Relaxed structures: amorphous SiO2/HfO2 with an oxide layer of 75% Ba and 25% Te

Each slab has the added oxide between SiO2 below and HfO2 above. Learned potentials melted, quenched and relaxed it. DFT then relaxed only its middle, for up to 12 steps.

A slab (Ba6Hf24O106Si24Te2), relaxed in r2SCAN:
162
Lattice="10.5 0 0 0 10.5 0 0 0 30" pbc="T T F"
O 7.487 4.775 5.324
O 4.785 4.361 5.433
O 6.222 2.207 5.596
O 2.153 3.563 5.793
O 9.976 4.324 5.757
O 9.567 6.902 5.789
Si 6.265 3.812 5.882
O 1.538 8.068 6.009
O 0.274 1.742 6.082
Si 8.825 5.439 6.086
O 8.296 1.01 6.249
O 9.984 9.557 6.178
O 6.051 10.086 6.156
Si 0.625 3.317 6.327
Si 3.409 4.463 6.316
O 2.889 5.972 6.338
O 4.306 8.141 6.413
Si 10.488 8.053 6.527
Si 6.728 1.001 6.58
Si 9.77 0.587 6.67
Si 2.859 7.511 6.777
Si 5.507 8.925 7.159
O 6.395 3.799 7.502
O 8.242 5.737 7.573
O 6.797 7.999 7.597
O 3.838 4.085 7.85
O 0.604 3.731 7.881
O 6.477 1.127 8.207
O 0.049 7.833 8.178
O 9.853 0.628 8.277
Si 7.15 6.618 8.39
O 2.609 7.785 8.361
Si 5.287 4.387 8.512
O 4.895 9.647 8.477
O 5.663 5.964 8.578
Si 1.274 8.133 9.168
Si 5.82 0.154 9.365
O 1.477 1.823 9.394
Si 0.947 3.375 9.392
Si 0.42 0.569 9.523
O 1.211 9.677 9.608
O 7.745 7.155 9.8
O 5.26 3.723 9.982
O 1.936 4.491 9.989
O 6.838 9.703 10.237
O 4.987 1.118 10.368
O 10.122 3.368 10.359
O 1.159 7.072 10.355
Si 7.032 8.181 10.872
O 10.16 0.819 10.953
Si 1.872 5.764 10.986
Si 5.094 2.567 11.103
O 5.589 7.517 11.16
O 3.404 6.049 11.38
Si 10.203 2.324 11.606
O 3.358 8.628 11.902
O 6.409 2.533 12.038
Si 4.261 7.287 12.038
O 3.802 2.87 12.11
O 2.654 0.572 12.201
O 7.923 8.201 12.221
O 7.845 4.843 12.258
O 0.952 5.496 12.299
O 1.094 2.606 12.398
Te 9.683 6.639 12.36
O 8.957 2.38 12.613
Si 2.555 2.037 12.829
Si 7.622 3.372 12.799
O 0.275 8.217 12.819
Si 3.319 9.826 12.998
O 4.523 6.884 13.557
O 4.679 10.117 13.762
Ba 8.621 10.168 13.831
O 9.385 6.348 14.137
O 2.183 9.49 14.138
Ba 2.634 5.014 14.297
Si 0.935 8.439 14.33
O 7.267 3.303 14.366
Ba 6.81 6.01 14.413
O 2.664 2.206 14.457
O 1.655 7.17 15.024
Ba 5.436 1.655 15.227
O 10.317 9.057 15.283
O 0.409 3.689 15.544
Ba 4.019 8.235 15.803
O 7.046 10.291 15.879
O 4.533 5.393 16.112
Te 9.241 3.33 16.324
Hf 1.901 1.903 16.507
O 8.226 5.008 16.452
O 3.429 0.611 16.652
O 0.052 1.317 16.911
Ba 10.372 6.809 16.857
O 7.116 7.574 17.019
Hf 7.033 9.571 17.646
O 2.626 3.374 17.676
Hf 4.011 4.992 17.928
O 9.92 3.957 17.983
Hf 7.126 5.847 18.029
O 2.478 6.276 18.05
O 5.859 3.839 18.112
O 4.988 9.078 18.073
O 9.021 9.578 18.22
O 5.988 0.918 18.369
Hf 3.986 0.363 18.644
O 1.931 1.041 18.68
O 5.37 6.373 18.787
Hf 10.206 0.738 18.878
O 8.362 1.93 19.207
O 8.519 6.481 19.186
O 0.437 7.476 19.435
Hf 6.19 2.592 19.56
O 4.155 2.067 19.797
Hf 2.214 2.862 19.831
Hf 9.3 3.651 19.865
Hf 5.142 8.115 19.926
Hf 9.185 8.32 19.87
Hf 1.966 6.37 19.989
O 7.138 8.983 19.991
O 0.268 2.227 20.116
O 3.315 4.567 20.071
O 7.364 4.22 20.251
O 0.554 4.72 20.338
O 3.95 9.773 20.314
O 10.491 9.904 20.33
O 3.648 7.119 20.593
O 2.058 3.203 21.96
O 5.56 3.2 21.959
O 9.055 3.202 21.958
O 2.062 8.453 21.965
O 5.556 8.451 21.958
O 9.057 8.451 21.961
O 2.058 0.481 22.157
O 5.556 0.48 22.157
O 9.057 0.478 22.155
O 2.058 5.731 22.155
O 5.558 5.729 22.153
O 9.058 5.73 22.155
Hf 0.307 4.618 22.442
Hf 3.808 4.617 22.441
Hf 7.307 4.617 22.442
Hf 0.307 9.868 22.445
Hf 3.807 9.866 22.446
Hf 7.306 9.867 22.443
Hf 2.058 1.954 23.545
Hf 5.557 1.954 23.546
Hf 9.056 1.955 23.543
Hf 2.059 7.202 23.547
Hf 5.558 7.203 23.543
Hf 9.058 7.203 23.546
O 3.809 3.249 23.917
O 0.304 3.25 23.916
O 7.307 3.251 23.919
O 0.307 8.499 23.921
O 3.811 8.498 23.923
O 7.305 8.5 23.918
O 0.307 0.809 23.97
O 3.805 0.807 23.972
O 7.308 0.808 23.968
O 0.309 6.058 23.969
O 3.809 6.056 23.968
O 7.308 6.058 23.967

A slab (Ba6Hf24O106Si24Te2), relaxed in r2SCAN:
162
Lattice="10.5 0 0 0 10.5 0 0 0 30" pbc="T T F"
O 8.751 1.072 5.298
O 0.899 1.515 5.415
O 9.747 3.645 5.506
O 7.981 8.925 5.576
O 6.188 0.344 5.776
O 3.649 1.097 5.83
O 9.071 6.394 5.782
Si 9.928 2.061 5.886
Si 7.746 10.481 6.015
O 7.373 4.471 6.155
Si 8.949 4.845 6.287
Si 2.13 1.106 6.413
Si 8.864 7.868 6.457
O 10.311 8.581 6.536
Si 5.07 1.144 6.628
O 5.533 2.681 6.795
O 1.906 10.106 6.99
Si 6.373 3.944 7.305
O 9.815 1.931 7.515
O 2.064 2.247 7.547
O 8.029 0.079 7.621
O 5.334 5.141 7.646
Si 0.784 9.171 7.673
O 9.45 4.824 7.844
O 8.181 7.773 7.942
O 4.922 0.519 8.128
O 1.421 7.861 8.359
Si 9.256 0.728 8.454
O 7.304 3.575 8.599
O 10.433 10.126 8.685
O 3.167 4.187 8.795
Si 4.35 5.271 8.915
Si 2.384 2.801 9.01
O 3.718 6.763 8.994
Si 8.522 4.521 9.139
Si 7.895 7.505 9.493
Si 2.348 7.378 9.562
Si 4.669 0.923 9.713
O 3.219 1.652 9.778
O 8.092 5.925 9.758
O 6.336 7.743 9.824
O 8.758 1.203 9.9
O 1.134 3.107 9.963
O 2.583 8.82 10.212
O 5.207 5.303 10.296
O 9.245 3.871 10.417
O 8.897 8.355 10.431
O 5.67 1.929 10.496
O 1.796 6.283 10.639
O 4.709 10.097 10.643
Si 5.678 6.735 10.962
Si 0.12 3.45 11.139
Si 3.719 9.028 11.306
Si 8.811 1.29 11.508
O 4.44 7.615 11.575
Si 9.452 8.751 11.92
O 0.548 8.953 11.914
O 10.178 2.111 11.982
Si 5.935 2.072 12.14
O 6.683 6.566 12.143
O 7.604 2.13 12.166
O 0.582 4.626 12.172
Si 1.862 5.71 12.175
O 8.852 10.311 12.166
O 3.129 4.795 12.584
O 5.491 3.571 12.659
O 2.966 9.346 12.706
O 5.351 0.895 13.011
O 8.986 7.805 13.093
O 1.676 6.965 13.188
Si 1.521 8.625 13.19
Ba 8.138 5.234 13.347
Ba 6.63 9.029 13.475
Si 4.327 4.262 13.604
O 4.968 5.608 14.265
O 1.141 9.341 14.547
O 3.859 3.22 14.723
Ba 3.63 0.226 14.941
Ba 9.991 1.048 14.925
O 4.747 8.279 15.1
O 7.794 10.321 15.293
O 7.125 6.778 15.374
O 7.748 2.56 15.524
Te 5.313 6.689 15.854
O 10.136 3.441 16.372
O 2.418 1.903 16.672
O 5.951 4.233 16.728
O 5.285 1.323 16.759
Hf 4.279 3.046 16.798
Te 7.887 3.91 16.788
Ba 9.045 8.05 16.777
Hf 7.234 0.639 16.975
O 2.648 4.704 17.013
O 9.365 0.295 17.358
Hf 1.193 3.242 17.471
O 6.757 9.272 17.566
O 7.711 2.611 18.148
Hf 2.287 6.038 18.466
O 0.578 7.166 18.477
O 3.483 7.641 18.453
O 3.958 2.901 18.783
O 7.476 6.99 18.831
O 0.491 2.057 18.972
O 1.046 4.531 19.173
Hf 9.739 0.383 19.296
Ba 3.278 0.419 19.364
O 7.493 0.537 19.359
Hf 6.963 8.934 19.461
O 9.035 9.013 19.7
O 0.92 9.854 19.718
O 3.703 5.429 19.81
O 6.243 4.207 20.148
O 5.075 9.205 20.052
Hf 7.398 2.476 20.248
Hf 0.288 8.002 20.237
O 8.875 4.093 20.278
Hf 4.109 7.466 20.328
Hf 7.62 5.744 20.377
Hf 0.343 3.299 20.576
Hf 4.225 3.62 20.587
O 9.329 1.726 20.897
O 5.565 1.943 20.938
O 2.144 7.288 20.887
O 2.305 2.623 20.978
O 9.293 6.795 20.984
O 5.929 6.867 20.961
O 0.489 0.22 22.563
O 3.99 0.215 22.561
O 7.494 0.214 22.561
O 0.497 5.471 22.568
O 3.989 5.463 22.565
O 7.49 5.465 22.563
O 0.492 2.748 22.754
O 3.991 2.741 22.757
O 7.494 2.741 22.757
O 0.493 7.996 22.757
O 3.992 7.99 22.759
O 7.493 7.99 22.758
Hf 2.24 1.63 23.043
Hf 5.741 1.628 23.044
Hf 9.244 1.628 23.046
Hf 5.742 6.877 23.048
Hf 9.244 6.879 23.047
Hf 2.242 6.878 23.052
Hf 0.493 4.214 24.149
Hf 3.991 4.212 24.148
Hf 7.493 4.212 24.146
Hf 0.493 9.466 24.147
Hf 3.993 9.464 24.145
Hf 7.494 9.463 24.146
O 2.24 0.258 24.515
O 5.742 0.256 24.517
O 9.24 0.257 24.521
O 2.242 5.507 24.528
O 5.74 5.505 24.521
O 9.239 5.506 24.518
O 2.24 3.064 24.572
O 5.742 3.064 24.571
O 9.244 3.065 24.574
O 2.242 8.318 24.575
O 5.743 8.315 24.571
O 9.244 8.315 24.574

A slab (Ba6Hf24O106Si24Te2), relaxed in r2SCAN:
162
Lattice="10.5 0 0 0 10.5 0 0 0 31" pbc="T T F"
O 8.5 3.417 5.448
O 6.526 1.433 5.967
Si 7.221 2.867 6.368
O 3.839 0.305 6.536
O 5.876 3.805 6.581
Si 9.366 3.855 6.838
Si 5.399 0.698 6.933
O 9.153 5.465 6.99
O 0.466 3.497 7.058
O 6.089 9.77 7.201
O 1.533 9.385 7.387
Si 2.679 0.043 7.684
O 8.234 2.994 7.72
O 3.312 3.668 7.681
O 7.688 7.738 7.778
O 1.906 1.447 7.916
Si 4.943 3.433 7.891
Si 1.785 3.06 7.983
O 5.182 1.82 8.123
Si 8.811 6.591 8.111
O 10.291 7.312 8.303
Si 6.584 8.789 8.368
Si 1.046 8.331 8.566
O 2.461 7.602 9.01
O 5.242 8.067 8.991
O 3.459 9.999 9.03
O 5.672 4.279 9.071
O 8.081 5.749 9.308
O 7.314 9.8 9.417
O 1.367 3.552 9.479
Si 3.756 8.474 9.562
O 0.505 9.265 9.78
Si 6.841 4.952 10.036
O 8.761 8.282 10.829
Si 7.841 9.615 10.908
Si 10.355 8.389 11.027
Si 1.321 3.218 11.068
O 6.23 6.045 11.137
O 0.447 6.892 11.095
O 3.635 8.454 11.185
O 8.757 0.376 11.296
O 0.051 2.237 11.253
O 7.551 4.163 11.257
O 2.784 2.693 11.643
O 4.165 0.451 11.861
O 0.956 4.544 11.892
O 6.638 9.339 11.927
Si 9.475 1.498 12.203
Si 0.119 5.86 12.342
Si 7.32 5.545 12.368
Si 3.712 9.523 12.419
Si 3.964 1.927 12.509
O 5.43 2.602 12.526
O 8.986 5.797 12.52
O 10.497 8.996 12.509
O 8.293 2.262 12.997
O 2.312 9.72 13.194
O 6.871 7.01 13.279
Si 6.387 8.57 13.348
O 10.466 0.867 13.36
Ba 3.517 6.076 13.354
Si 6.797 2.868 13.455
O 4.721 8.78 13.479
O 6.85 4.521 13.608
Si 0.745 9.934 13.608
O 0.778 6.361 13.706
O 3.469 1.668 14.046
O 7.092 9.327 14.554
O 2.937 4.151 14.77
Ba 9.134 7.551 14.761
O 6.613 2.247 14.921
O 0.402 9.517 15.093
Si 2.933 2.643 15.262
O 4.61 6.441 15.591
Ba 8.756 0.716 15.797
O 1.534 2.103 15.929
Te 0.956 4.989 16.203
Ba 5.018 10.343 16.174
O 2.043 6.558 16.45
Ba 5.93 4.324 16.506
O 3.869 2.485 16.611
O 9.832 5.857 16.671
Si 3.71 6.786 16.861
O 8.847 8.476 17.186
O 3.707 8.315 17.313
O 7.049 0.298 17.583
Ba 1.096 8.996 17.721
Hf 2.232 2.188 17.93
O 1.27 4.295 17.942
O 4.044 5.62 17.986
Hf 8.8 6.845 18.239
O 7.246 5.596 18.284
O 3.141 0.483 18.395
O 0.288 1.568 18.405
Hf 7.454 9.957 19.257
O 10.418 7.072 19.452
O 2.816 3.183 19.589
O 5.788 3.551 19.702
O 9.255 4.65 19.694
O 7.892 7.93 19.725
O 5.633 9.098 19.718
O 9.507 10.139 19.7
Hf 4.132 4.848 19.826
O 2.345 8.74 19.879
Hf 3.856 9.931 20.007
Te 10.1 1.35 20.164
Hf 0.61 5.083 20.223
Hf 7.356 4.927 20.307
O 7.017 0.979 20.448
O 2.551 5.922 20.419
O 5.496 6.085 20.564
O 1.29 0.902 20.826
O 4.125 1.048 21.187
Hf 5.909 2.308 21.355
Hf 9.36 7.74 21.366
Hf 6.146 7.807 21.362
Hf 2.537 2.385 21.487
Hf 2.085 7.618 21.474
O 0.9 3.611 21.592
O 7.791 6.373 21.65
O 7.409 3.575 21.809
O 4.136 3.682 21.818
O 0.39 6.306 21.761
O 4.11 8.627 21.792
O 0.536 8.865 21.892
O 7.698 9.015 21.909
O 2.378 2.456 23.519
O 5.875 2.46 23.522
O 9.381 2.464 23.517
O 2.38 7.708 23.51
O 5.88 7.712 23.514
O 9.379 7.714 23.518
O 2.379 4.982 23.706
O 5.881 4.987 23.709
O 9.378 4.991 23.715
O 2.381 10.235 23.712
O 5.881 10.239 23.707
O 9.381 10.24 23.704
Hf 0.626 3.872 24.001
Hf 4.129 3.868 24
Hf 7.63 3.874 24.003
Hf 0.63 9.122 23.996
Hf 4.131 9.121 23.997
Hf 7.631 9.123 23.997
Hf 2.38 1.205 25.103
Hf 5.881 1.205 25.102
Hf 9.381 1.207 25.099
Hf 2.381 6.456 25.094
Hf 5.881 6.458 25.098
Hf 9.38 6.461 25.103
O 0.629 0.057 25.525
O 4.133 0.059 25.524
O 7.631 0.057 25.525
O 0.626 2.499 25.475
O 4.125 2.501 25.479
O 7.632 2.499 25.473
O 0.632 5.31 25.526
O 4.13 5.309 25.52
O 7.628 5.311 25.531
O 0.632 7.751 25.469
O 4.129 7.75 25.468
O 7.629 7.752 25.471

A slab (Ba6Hf24O106Si24Te2), relaxed in r2SCAN:
162
Lattice="10.5 0 0 0 10.5 0 0 0 30" pbc="T T F"
O 1.021 2.878 5.401
O 8.848 3.365 5.38
O 9.662 0.844 5.531
O 8.934 8.699 5.528
O 3.728 3.622 5.566
O 1.872 5.429 5.587
O 8.555 5.945 5.61
O 5.6 1.878 5.869
Si 10.038 2.383 5.92
O 6.349 4.383 5.862
Si 2.183 3.877 5.996
Si 7.954 4.515 6.127
O 3.03 7.819 6.215
Si 5.149 3.364 6.314
Si 9.135 7.288 6.329
Si 8.817 10.15 6.263
O 4.617 9.996 6.383
O 7.244 10.468 6.379
Si 1.817 6.752 6.543
O 0.26 7.228 6.507
Si 5.798 0.552 6.759
Si 4.233 8.568 7.049
O 5.679 7.827 7.244
O 10.024 2.492 7.548
O 2.139 3.711 7.617
O 8.171 4.303 7.742
O 8.223 7.359 7.688
O 9.385 9.998 7.764
O 4.959 3.397 7.942
O 2.187 6.271 8.054
O 5.723 0.973 8.341
Si 6.803 7.678 8.414
Si 9.48 3.697 8.49
O 0.044 4.913 8.593
Si 1.66 4.864 8.649
O 3.749 8.803 8.563
O 1.15 9.013 8.561
Si 10.202 9.527 9.045
Si 5.434 2.357 9.106
O 6.304 6.411 9.3
O 6.9 8.955 9.387
Si 2.498 8.889 9.499
O 6.779 2.712 9.909
O 9.095 3.477 10.045
O 9.343 8.53 10.035
O 10.427 0.259 10.112
O 4.266 2.242 10.197
O 2.09 4.586 10.156
O 2.822 10.241 10.311
O 2.48 7.654 10.575
Si 7.825 8.881 10.75
Si 6.348 6.335 10.91
Si 7.725 3.465 10.974
O 1.277 2.174 11.096
O 6.972 4.902 11.324
O 7.476 7.395 11.425
Si 0.432 0.866 11.534
Si 1.756 3.68 11.502
O 4.883 6.623 11.569
Ba 0.034 6.681 11.712
Si 4.339 2.385 11.816
O 7.639 10.003 11.799
Si 3.434 7.333 11.95
Si 2.96 10.199 11.918
O 3.216 3.492 12.201
O 5.753 2.592 12.45
O 8.346 3.171 12.435
O 0.713 4.419 12.413
O 3.791 8.893 12.416
O 1.402 10.278 12.358
O 3.805 0.951 12.46
O 9.876 1.164 12.692
O 2.501 6.596 12.962
Si 9.084 2.247 13.614
Ba 6.097 10.379 13.932
Ba 6.531 4.226 14.158
O 9.961 6.966 14.188
O 7.905 1.639 14.531
O 9.991 3.104 14.64
O 4.018 3.499 14.764
Te 2.711 2.109 14.914
Ba 1.197 5.144 14.909
O 7.339 7.436 15.088
O 3.671 0.631 15.396
Te 9.096 7.618 15.7
O 4.93 8.7 15.866
O 5.481 5.526 16.155
O 2.383 2.872 16.618
O 9.28 6.018 16.696
Hf 5.929 7.37 16.723
O 5.789 2.744 16.819
Hf 4.202 4.135 16.796
Ba 8.925 2.472 16.971
O 2.876 5.653 17.132
Ba 2.979 9.349 17.238
O 7.162 0.232 17.8
O 7.652 7.823 17.784
Hf 5.86 1.568 18.34
O 4.823 7.591 18.512
O 9.734 0.534 18.556
O 4.031 0.81 18.646
O 9.791 4.418 18.705
O 4.575 4.378 18.78
O 9.895 8.006 18.826
Hf 8.84 6.169 18.851
Hf 8.363 9.481 18.873
Hf 3.255 6.065 19.056
O 2.136 7.696 19.28
O 6.777 2.745 19.6
O 7.126 5.66 19.721
O 1.547 2.246 20.061
O 2.049 5.019 20.114
O 7.032 9.06 20.213
Hf 0.014 0.93 20.332
O 1.591 10.075 20.306
Hf 3.176 1.016 20.401
Hf 0.36 4.172 20.375
Hf 5.79 4.269 20.37
Hf 5.387 8.107 20.423
Hf 0.617 8.174 20.407
O 9.928 6.17 20.708
O 4.54 6.181 20.832
O 9.57 9.62 20.829
O 4.296 2.61 20.922
O 9.579 2.619 20.922
O 4.23 9.639 20.885
O 0.361 0.887 22.516
O 5.613 0.89 22.535
O 0.361 4.382 22.52
O 5.611 4.389 22.535
O 0.361 7.888 22.518
O 5.614 7.884 22.534
O 3.085 0.886 22.723
O 8.332 0.883 22.719
O 3.087 4.383 22.725
O 8.332 4.385 22.713
O 3.088 7.888 22.724
O 8.333 7.883 22.71
Hf 4.203 2.634 23.021
Hf 9.45 2.635 22.998
Hf 4.204 6.136 23.018
Hf 9.452 6.134 22.997
Hf 4.202 9.637 23.017
Hf 9.45 9.634 22.997
Hf 1.609 0.884 24.106
Hf 6.868 0.882 24.117
Hf 1.613 4.381 24.108
Hf 6.869 4.384 24.114
Hf 1.613 7.885 24.105
Hf 6.87 7.881 24.112
O 0.318 2.634 24.473
O 2.76 2.632 24.542
O 5.574 2.638 24.494
O 8.017 2.635 24.53
O 0.319 6.135 24.472
O 2.759 6.134 24.534
O 5.573 6.136 24.494
O 8.017 6.134 24.529
O 0.317 9.64 24.471
O 2.758 9.635 24.538
O 5.573 9.637 24.489
O 8.016 9.628 24.531

A slab (Ba6Hf24O106Si24Te2), relaxed in r2SCAN:
162
Lattice="10.5 0 0 0 10.5 0 0 0 30" pbc="T T F"
O 0.058 4.29 5.308
O 0.013 8.662 5.3
O 9.067 2.102 5.416
O 8.322 10.027 5.379
O 1.52 6.485 5.551
O 8.272 7.332 5.574
O 2.578 8.879 5.64
O 6.614 1.457 5.697
O 2.605 4.09 5.673
O 8.034 4.657 5.77
Si 9.034 8.709 5.949
Si 9.26 3.594 5.977
Si 1.323 4.971 6.048
Si 1.286 8.006 6.028
Si 8.101 0.973 6.052
O 4.821 10.1 6.063
O 4.25 2.17 6.157
O 4.728 7.453 6.194
O 4.949 4.838 6.495
Si 3.943 8.838 6.49
Si 5.319 1.043 6.553
Si 3.852 3.66 6.585
Si 8.076 6.075 6.577
Si 5.199 6.271 7.2
O 6.773 6.34 7.461
O 9.481 3.463 7.594
O 1.049 8.034 7.641
O 9.126 8.83 7.574
O 8.233 0.871 7.675
O 1.112 4.947 7.676
O 9.29 6.03 7.659
O 5.707 0.946 8.143
O 3.523 3.583 8.145
O 3.565 8.89 8.069
Si 10.117 4.784 8.298
O 4.507 6.543 8.647
Si 10.39 8.672 8.576
Si 7.152 0.854 8.894
O 1.491 1.993 8.922
O 0.247 10.229 8.977
Si 2.697 3.177 9.472
Si 3.513 8.84 9.668
Si 1.295 0.621 9.783
O 10.061 4.715 9.854
O 9.924 7.894 9.88
O 7.675 10.118 9.882
O 2.532 4.812 10.017
Si 3.623 6.063 9.996
O 2.578 10.138 10.057
O 7.033 1.823 10.246
O 2.74 7.449 10.183
Ba 7.088 7.451 10.264
O 4.899 9.01 10.412
O 3.606 2.525 10.608
O 4.772 5.861 11.081
Si 7.641 0.581 11.248
O 0.968 1.078 11.321
Ba 0.337 6.297 11.547
Ba 5.804 3.771 11.649
O 8.968 1.211 11.858
Ba 4.058 0.471 12.072
O 8.072 5.616 12.141
O 6.689 10.394 12.323
Si 10.419 0.943 12.545
O 10.415 9.958 13.149
O 0.264 2.05 13.698
Si 7.954 5.31 13.688
O 1.398 7.526 13.828
O 5.239 2.336 14
O 7.521 3.715 13.981
O 6.634 6.169 14.232
O 2.629 10.453 14.151
O 7.61 1.115 14.418
O 5.099 9.665 14.518
Te 7.023 9.795 14.482
O 9.209 5.705 14.64
Si 6.721 2.472 14.687
Hf 0.928 9.168 14.665
Si 0.712 1.995 15.284
Si 3.675 10.076 15.342
O 2.273 2.547 15.433
Ba 2.821 6.338 15.394
O 4.847 4.674 15.487
O 9.655 8.465 15.639
Si 6 5.787 15.672
O 0.297 0.489 15.841
Hf 4.217 2.719 15.979
O 2.761 8.942 16.075
O 6.366 2.584 16.247
O 10.483 3.114 16.23
O 4.152 0.711 16.389
Hf 9.351 6.526 16.447
O 5.249 7.051 16.396
O 7.263 9.939 16.39
O 7.263 5.629 16.728
O 0.777 6.731 16.882
Hf 9.167 9.859 17.162
O 8.387 7.843 17.821
O 4.132 3.151 17.919
O 0.571 9.202 17.927
O 8.962 1.197 18.02
Hf 0.627 3.451 18.05
Hf 6.316 7.007 18.143
O 9.8 5.085 18.188
O 2.079 4.873 18.304
Te 2.065 10.186 18.415
O 1.107 1.417 18.461
Ba 6.346 1.538 18.57
Hf 1.35 6.663 18.79
O 2.797 8.109 18.841
O 4.844 6.009 19.204
O 5.7 8.548 19.273
O 8.931 9.696 19.358
O 7.583 6.248 19.577
O 10.015 3.006 19.697
Hf 3.892 4.117 19.665
Hf 9.892 0.956 19.791
Hf 8.724 7.858 19.977
Hf 8.976 4.728 20.132
O 10.369 6.854 20.165
Hf 4.121 7.66 20.23
O 1.28 10.132 20.221
O 5.175 2.919 20.42
O 2.257 3.345 20.49
O 7.607 3.47 20.65
O 2.513 6.325 20.727
O 8.316 0.757 21.408
O 3.371 8.986 21.648
O 0.329 1.33 21.716
O 0.018 4.629 21.77
O 8.32 5.674 21.866
O 8.492 8.504 21.922
O 4.903 4.888 21.983
O 5.808 8.262 22.064
Hf 1.411 3.057 22.228
Hf 6.395 3.369 22.249
Hf 6.837 10.108 22.331
Hf 1.697 10.211 22.264
O 5.7 1.447 22.404
Hf 1.303 6.318 22.485
O 0.845 8.287 22.6
O 2.724 1.607 22.755
Hf 6.975 6.791 23.011
Hf 9.394 1.293 23.174
O 2.339 4.513 23.234
O 8.028 2.788 23.296
Hf 9.183 4.601 23.391
Hf 4.183 8.428 23.467
Hf 9.568 8.571 23.633
O 6.905 4.864 23.698
O 2.886 6.841 23.693
Hf 4.31 1.198 23.837
O 10.491 2.981 23.817
Hf 4.193 5.101 23.797
O 8.217 10.249 23.839
O 0.215 10.343 23.784
O 10.266 6.261 23.877
O 2.988 9.99 23.997
O 5.501 10.008 23.957
O 5.271 6.814 24.23
O 4.64 3.148 24.312
O 8.034 7.549 24.404

A slab (Ba6Hf24O106Si24Te2), relaxed in r2SCAN:
162
Lattice="10.5 0 0 0 10.5 0 0 0 30" pbc="T T F"
O 4.976 3.59 5.401
O 7.311 4.863 5.452
O 5.118 6.359 5.461
O 6.064 8.851 5.513
O 5.819 0.955 5.602
O 8.28 0.032 5.733
O 8.697 2.614 5.707
O 0.345 1.408 5.779
O 3.318 1.573 5.879
Si 5.746 4.946 5.917
O 3.46 8.271 6.116
Si 6.719 10.214 6.138
Si 4.845 2.131 6.153
O 9.864 5.05 6.21
Si 5.002 7.804 6.191
Si 9.296 1.217 6.283
Si 8.514 4.124 6.264
Si 1.825 1.175 6.457
O 1.703 10.051 6.462
O 1.164 7.209 6.668
Si 2.095 8.552 6.943
Si 0.31 5.913 7.242
O 5.679 4.941 7.55
O 1.847 2.175 7.745
O 5.481 2.404 7.663
O 7.958 3.794 7.761
O 5.318 7.782 7.791
O 6.62 9.999 7.775
O 9.252 0.925 7.912
O 1.253 4.799 7.974
Si 6.4 3.652 8.234
O 9.771 6.56 8.267
O 2.117 8.838 8.541
Si 1.799 3.466 8.723
Si 5.643 9.071 8.724
O 8.858 8.914 8.941
O 4.357 10.012 9.042
Si 8.624 0.059 9.132
O 3.328 3.529 9.406
Si 9.742 7.721 9.628
Si 2.973 9.494 9.688
O 7.272 0.703 9.801
O 6.037 3.745 9.792
O 0.817 3.083 9.964
O 6.24 8.489 10.096
O 2.055 0.234 10.164
O 9.661 0.547 10.264
Si 4.605 3.241 10.404
O 0.316 8.8 10.52
Si 0.541 10.451 10.749
O 4.98 1.674 10.823
O 9.28 6.733 10.798
O 3.211 8.539 10.921
Si 6.518 1.128 11.177
Si 0.64 2.796 11.563
Si 6.27 8.574 11.738
O 4.351 3.945 11.831
O 0.762 1.156 11.929
O 2.906 6.138 11.941
O 7.268 2.3 11.995
O 9.714 3.314 12.04
O 6.272 10.22 11.999
O 7.753 5.049 12.145
O 1.8 3.671 12.312
Si 8.572 6.503 12.291
Si 3.395 7.658 12.303
O 7.56 7.82 12.313
O 5.041 7.766 12.412
Si 8.211 3.528 12.64
Si 3.106 4.658 12.624
Ba 3.229 0.488 12.893
O 2.677 8.384 13.502
O 9.446 6.507 13.61
O 8.161 3.457 14.219
O 3.355 4.797 14.18
O 4.889 9.959 14.469
O 1.805 1.657 14.561
Ba 0.782 5.117 15.013
Ba 6.022 4.88 15.119
O 7.799 10.424 15.189
Te 6.055 0.565 15.39
Ba 8.756 8.124 16.211
Ba 3.263 8.445 16.195
Te 2.308 1.655 16.353
Ba 8.955 2.095 16.361
O 6.613 6.688 16.74
O 0.99 6.874 16.715
O 1.381 0.028 16.751
O 1.042 3.028 16.782
O 6.761 3.379 16.897
O 5.694 10.129 16.937
O 7.477 1.339 18.558
O 2.215 1.578 18.641
O 2.28 4.983 18.556
O 10.184 4.952 18.567
Hf 6.166 6.894 18.646
O 4.839 8.444 18.612
O 2.18 8.535 18.593
O 7.443 8.625 18.567
O 10.136 8.605 18.555
O 4.917 1.519 18.669
O 10.192 1.508 18.668
Hf 6.19 3.104 18.735
O 5.197 5.001 18.658
Hf 1.054 6.73 18.712
Hf 1.03 10.258 18.931
Hf 1.073 3.332 18.977
Hf 6.218 10.249 18.971
O 7.805 3.423 19.944
O 7.774 6.532 19.857
Hf 8.841 1.473 20.14
Hf 3.712 5.032 20.133
Hf 8.857 8.509 20.101
Hf 3.612 1.55 20.207
Hf 9.036 5.018 20.209
Hf 3.558 8.466 20.19
O 2.491 6.729 20.305
O 2.501 3.306 20.433
O 2.465 10.28 20.381
O 7.73 10.239 20.455
O 5.019 3.242 20.621
O 10.283 3.257 20.631
O 5.015 6.78 20.608
O 10.253 6.793 20.556
O 4.99 10.246 20.611
O 10.242 10.246 20.584
O 3.865 1.513 22.282
O 9.116 1.509 22.281
O 3.868 5.006 22.276
O 9.115 5.011 22.276
O 3.865 8.522 22.274
O 9.114 8.521 22.273
O 1.141 1.511 22.48
O 6.391 1.508 22.47
O 1.138 5.008 22.474
O 6.389 5.004 22.477
O 1.138 8.512 22.47
O 6.388 8.507 22.474
Hf 0.024 3.257 22.768
Hf 5.272 3.254 22.767
Hf 0.025 6.761 22.76
Hf 5.278 6.756 22.764
Hf 0.022 10.261 22.765
Hf 5.272 10.258 22.762
Hf 2.609 1.509 23.867
Hf 7.856 1.505 23.863
Hf 2.61 5.008 23.859
Hf 7.861 5.005 23.862
Hf 2.609 8.513 23.858
Hf 7.861 8.51 23.859
O 3.9 3.26 24.24
O 9.148 3.26 24.236
O 3.902 6.762 24.229
O 9.152 6.762 24.23
O 3.898 10.261 24.236
O 9.147 10.257 24.237
O 1.46 3.262 24.294
O 6.708 3.253 24.292
O 1.463 6.761 24.282
O 6.713 6.756 24.288
O 1.456 10.258 24.291
O 6.705 10.258 24.288
